Relaxed structures from a DFT study of atomic Cl adsorbed on β-Si3N4(10-10) with 4.5 NH2 and 4.5 NH per nm²

They can include metastable forms and reference structures, such as a clean host or a free molecule. Learned potentials proposed many of the starting structures, and made any amorphous part.

A slab (ClH30N54Si36, net moment 1 μB), relaxed in r2SCAN+rVV10 with the first 48 atoms held:
121
Lattice="11.5584 0 0 -1.5723 11.451 0 0 0 26" pbc="T T F"
H 10.957 0.417 5
H 8.768 2.325 5
H 6.58 4.234 5
H 4.391 6.143 5
H 2.203 8.051 5
H 0.014 9.96 5
H 4.838 0.961 6.159
H 2.649 2.869 6.159
H 0.461 4.778 6.159
H 9.831 6.686 6.159
H 7.642 8.595 6.159
H 5.454 10.504 6.159
Si 10.872 0.317 6.477
Si 8.683 2.225 6.477
Si 6.495 4.134 6.477
Si 4.306 6.042 6.477
Si 2.118 7.951 6.477
Si -0.071 9.859 6.477
N 5.232 0.477 6.955
N 9.247 0.663 6.975
N 3.044 2.386 6.955
N 7.058 2.571 6.975
N 0.855 4.294 6.955
N 4.87 4.48 6.975
N 10.225 6.203 6.955
N 2.681 6.388 6.975
N 8.037 8.111 6.955
N 0.493 8.297 6.975
N 5.848 10.02 6.955
N 9.863 10.205 6.975
N 0.355 1.511 7.179
N 9.725 3.42 7.179
N 7.536 5.328 7.179
N 5.348 7.237 7.179
N 3.159 9.145 7.179
N 0.971 11.054 7.179
Si 1.998 1.187 7.629
Si -0.191 3.095 7.629
Si 9.18 5.003 7.629
Si 6.991 6.912 7.629
Si 4.803 8.82 7.629
Si 2.614 10.729 7.629
Si 6.138 1.516 7.997
Si 3.95 3.425 7.997
Si 1.761 5.333 7.997
Si -0.427 7.242 7.997
Si 8.943 9.15 7.997
Si 6.754 11.059 7.997
N 7.253 0.591 8.934
N 5.062 2.507 8.939
N 0.689 6.325 8.95
N 7.869 10.138 8.947
N 2.879 4.417 8.951
N 10.059 8.234 8.951
N 2.72 10.815 9.348
N 2.116 1.281 9.358
N -0.074 3.187 9.363
N 9.294 5.094 9.361
N 7.104 7.004 9.361
N 4.92 8.921 9.354
Si 3.234 0.35 10.304
Si 1.051 2.268 10.315
Si 10.418 4.179 10.32
Si 8.226 6.08 10.32
Si 6.031 7.99 10.309
Si 3.837 9.892 10.298
Si 7.396 0.763 10.644
Si 5.22 2.676 10.655
Si 3.043 4.575 10.675
Si 0.832 6.48 10.675
Si 10.194 8.393 10.677
Si 8.009 10.308 10.665
N 9.024 0.433 11.119
N 6.856 2.335 11.079
N 4.68 4.245 11.147
N 2.466 6.141 11.15
N 0.266 8.051 11.161
N 9.636 9.973 11.152
N 4.221 1.4 11.276
N 2.033 3.312 11.281
N -0.202 5.25 11.281
N 9.125 7.19 11.282
N 6.912 9.124 11.28
N 4.741 11.015 11.274
N 0.163 1.262 11.408
N 9.543 3.174 11.433
N 7.364 5.058 11.417
N 5.155 6.975 11.386
N 2.958 8.874 11.364
N 0.774 10.788 11.374
Si 10.084 1.58 11.874
Si 7.887 3.469 11.873
Si 5.738 5.424 11.923
Si 3.53 7.311 11.877
Si 1.341 9.219 11.878
Si -0.844 11.129 11.883
H 4.359 1.152 12.273
H 2.046 3.134 12.276
H -0.247 5.12 12.282
H 9.057 7.069 12.284
H 6.835 9.015 12.283
H 4.505 11.089 12.284
N 7.623 3.113 13.518
N 9.989 1.221 13.556
N 5.74 5.393 13.624
N 3.483 7.079 13.575
N 1.33 8.979 13.577
N -0.86 10.868 13.579
H 6.96 2.393 13.796
H 9.047 1.183 13.923
H 6.222 4.598 14.022
H 2.59 7.366 13.967
H 0.42 9.143 13.991
H 9.822 11.129 14.014
Cl 5.325 0.44 14.099
H 4.846 5.559 14.066
H 4.215 7.57 14.077
H 2.008 9.573 14.053
H -0.086 11.284 14.084
H 10.557 1.784 14.176
H 8.172 3.467 14.283

A slab (ClH30N54Si36, net moment 1 μB), relaxed in r2SCAN+rVV10 with the first 48 atoms held:
121
Lattice="11.5584 0 0 -1.5723 11.451 0 0 0 26" pbc="T T F"
H 10.957 0.417 5
H 8.768 2.325 5
H 6.58 4.234 5
H 4.391 6.143 5
H 2.203 8.051 5
H 0.014 9.96 5
H 4.838 0.961 6.159
H 2.649 2.869 6.159
H 0.461 4.778 6.159
H 9.831 6.686 6.159
H 7.642 8.595 6.159
H 5.454 10.504 6.159
Si 10.872 0.317 6.477
Si 8.683 2.225 6.477
Si 6.495 4.134 6.477
Si 4.306 6.042 6.477
Si 2.118 7.951 6.477
Si -0.071 9.859 6.477
N 5.232 0.477 6.955
N 9.247 0.663 6.975
N 3.044 2.386 6.955
N 7.058 2.571 6.975
N 0.855 4.294 6.955
N 4.87 4.48 6.975
N 10.225 6.203 6.955
N 2.681 6.388 6.975
N 8.037 8.111 6.955
N 0.493 8.297 6.975
N 5.848 10.02 6.955
N 9.863 10.205 6.975
N 0.355 1.511 7.179
N 9.725 3.42 7.179
N 7.536 5.328 7.179
N 5.348 7.237 7.179
N 3.159 9.145 7.179
N 0.971 11.054 7.179
Si 1.998 1.187 7.629
Si -0.191 3.095 7.629
Si 9.18 5.003 7.629
Si 6.991 6.912 7.629
Si 4.803 8.82 7.629
Si 2.614 10.729 7.629
Si 6.138 1.516 7.997
Si 3.95 3.425 7.997
Si 1.761 5.333 7.997
Si -0.427 7.242 7.997
Si 8.943 9.15 7.997
Si 6.754 11.059 7.997
N 7.253 0.596 8.93
N 5.062 2.505 8.946
N 0.69 6.326 8.948
N 10.059 8.233 8.948
N 7.866 10.132 8.942
N 2.881 4.418 8.95
N 2.12 1.283 9.364
N -0.073 3.188 9.362
N 9.294 5.098 9.361
N 7.103 7.01 9.361
N 4.909 8.908 9.352
N 2.722 10.815 9.353
Si 3.24 0.356 10.313
Si 1.053 2.274 10.321
Si 10.42 4.181 10.319
Si 8.224 6.084 10.319
Si 6.026 7.989 10.309
Si 3.836 9.885 10.295
Si 7.411 0.771 10.638
Si 5.232 2.677 10.664
Si 3.042 4.575 10.677
Si 0.831 6.484 10.672
Si 10.194 8.399 10.672
Si 8.014 10.316 10.654
N 9.041 0.441 11.085
N 6.868 2.336 11.098
N 2.464 6.146 11.149
N 0.267 8.061 11.149
N 9.64 9.981 11.137
N 4.68 4.245 11.152
N 4.249 1.387 11.284
N 2.02 3.327 11.281
N -0.216 5.269 11.279
N 9.111 7.21 11.28
N 6.901 9.141 11.278
N 4.791 10.978 11.258
N 0.167 1.273 11.426
N 9.553 3.175 11.433
N 7.364 5.064 11.413
N 5.153 6.979 11.39
N 2.96 8.881 11.379
N 0.78 10.8 11.398
Si 10.077 1.578 11.882
Si 7.9 3.484 11.885
Si 5.738 5.428 11.931
Si 3.528 7.31 11.88
Si 1.339 9.22 11.879
Si -0.85 11.136 11.886
H 4.356 1.157 12.268
H 1.993 3.182 12.28
H -0.265 5.14 12.28
H 9.025 7.105 12.283
H 6.768 9.093 12.282
H 4.753 10.96 12.303
N 9.894 1.169 13.534
N 7.64 3.226 13.549
N 5.749 5.399 13.627
N 3.477 7.069 13.576
N 1.305 8.962 13.577
N -0.901 10.842 13.58
H 8.965 0.867 13.826
H 7.258 2.321 13.833
H 6.253 4.609 14.015
H 2.569 7.284 13.972
H 0.406 9.18 13.992
H 9.757 11.096 13.976
H 4.866 5.573 14.085
H 4.181 7.584 14.094
H 2.034 9.449 14.089
H -0.172 11.301 14.113
Cl 6.58 0.13 14.215
H 10.311 1.749 14.248
H 8.301 3.566 14.231

A slab (H30N54Si36), relaxed in r2SCAN+rVV10 with the first 48 atoms held:
120
Lattice="11.5584 0 0 -1.5723 11.451 0 0 0 26" pbc="T T F"
H 10.957 0.417 5
H 8.768 2.325 5
H 6.58 4.234 5
H 4.391 6.143 5
H 2.203 8.051 5
H 0.014 9.96 5
H 4.838 0.961 6.159
H 2.649 2.869 6.159
H 0.461 4.778 6.159
H 9.831 6.686 6.159
H 7.642 8.595 6.159
H 5.454 10.504 6.159
Si 10.872 0.317 6.477
Si 8.683 2.225 6.477
Si 6.495 4.134 6.477
Si 4.306 6.042 6.477
Si 2.118 7.951 6.477
Si -0.071 9.859 6.477
N 5.232 0.477 6.955
N 9.247 0.663 6.975
N 3.044 2.386 6.955
N 7.058 2.571 6.975
N 0.855 4.294 6.955
N 4.87 4.48 6.975
N 10.225 6.203 6.955
N 2.681 6.388 6.975
N 8.037 8.111 6.955
N 0.493 8.297 6.975
N 5.848 10.02 6.955
N 9.863 10.205 6.975
N 0.355 1.511 7.179
N 9.725 3.42 7.179
N 7.536 5.328 7.179
N 5.348 7.237 7.179
N 3.159 9.145 7.179
N 0.971 11.054 7.179
Si 1.998 1.187 7.629
Si -0.191 3.095 7.629
Si 9.18 5.003 7.629
Si 6.991 6.912 7.629
Si 4.803 8.82 7.629
Si 2.614 10.729 7.629
Si 6.138 1.516 7.997
Si 3.95 3.425 7.997
Si 1.761 5.333 7.997
Si -0.427 7.242 7.997
Si 8.943 9.15 7.997
Si 6.754 11.059 7.997
N 7.251 0.598 8.943
N 5.062 2.511 8.944
N 2.877 4.419 8.948
N 0.683 6.323 8.944
N 10.053 8.232 8.945
N 7.866 10.142 8.947
N 2.126 1.27 9.358
N -0.066 3.175 9.36
N 9.305 5.081 9.358
N 7.118 6.989 9.358
N 4.932 8.906 9.355
N 2.744 10.815 9.357
Si 3.238 0.344 10.307
Si 1.053 2.254 10.309
Si 10.419 4.16 10.311
Si 8.231 6.064 10.311
Si 6.041 7.974 10.305
Si 3.852 9.883 10.306
Si 7.366 0.711 10.668
Si 5.173 2.637 10.67
Si 2.999 4.543 10.679
Si 0.799 6.445 10.672
Si 10.17 8.353 10.672
Si 7.983 10.26 10.674
N 6.804 2.281 11.137
N 2.429 6.112 11.147
N 0.243 8.02 11.147
N 9.615 9.928 11.149
N 8.998 0.385 11.155
N 4.635 4.209 11.171
N 4.142 1.414 11.312
N 1.961 3.321 11.309
N -0.236 5.229 11.308
N 5.134 6.931 11.34
N 9.128 7.142 11.302
N 6.937 9.05 11.307
N 4.753 10.953 11.316
N 0.156 1.207 11.362
N 9.52 3.119 11.373
N 7.341 5.013 11.37
N 2.953 8.839 11.353
N 0.771 10.749 11.36
Si 10.087 1.542 11.845
Si 7.882 3.437 11.818
Si 3.516 7.268 11.835
Si 1.329 9.174 11.839
Si -0.856 11.083 11.839
Si 5.72 5.39 11.875
H 4.574 0.916 12.082
H 2.35 2.854 12.118
H 0.14 4.778 12.132
H 7.288 8.604 12.145
H 5.183 10.456 12.089
H 9.45 6.726 12.165
N 7.768 3.105 13.515
N 3.483 7.021 13.541
N 1.288 8.919 13.549
N -0.898 10.823 13.549
N 10.07 1.292 13.558
N 5.766 5.392 13.587
H 6.891 2.766 13.88
H 2.584 7.27 13.942
H 0.381 9.162 13.938
H 9.752 11.057 13.939
H 9.179 1.56 13.96
H 10.804 1.79 14.048
H 6.396 4.753 14.038
H 4.217 7.5 14.049
H 4.885 5.493 14.069
H 1.999 9.428 14.06
H -0.191 11.337 14.062
H 8.266 3.663 14.194
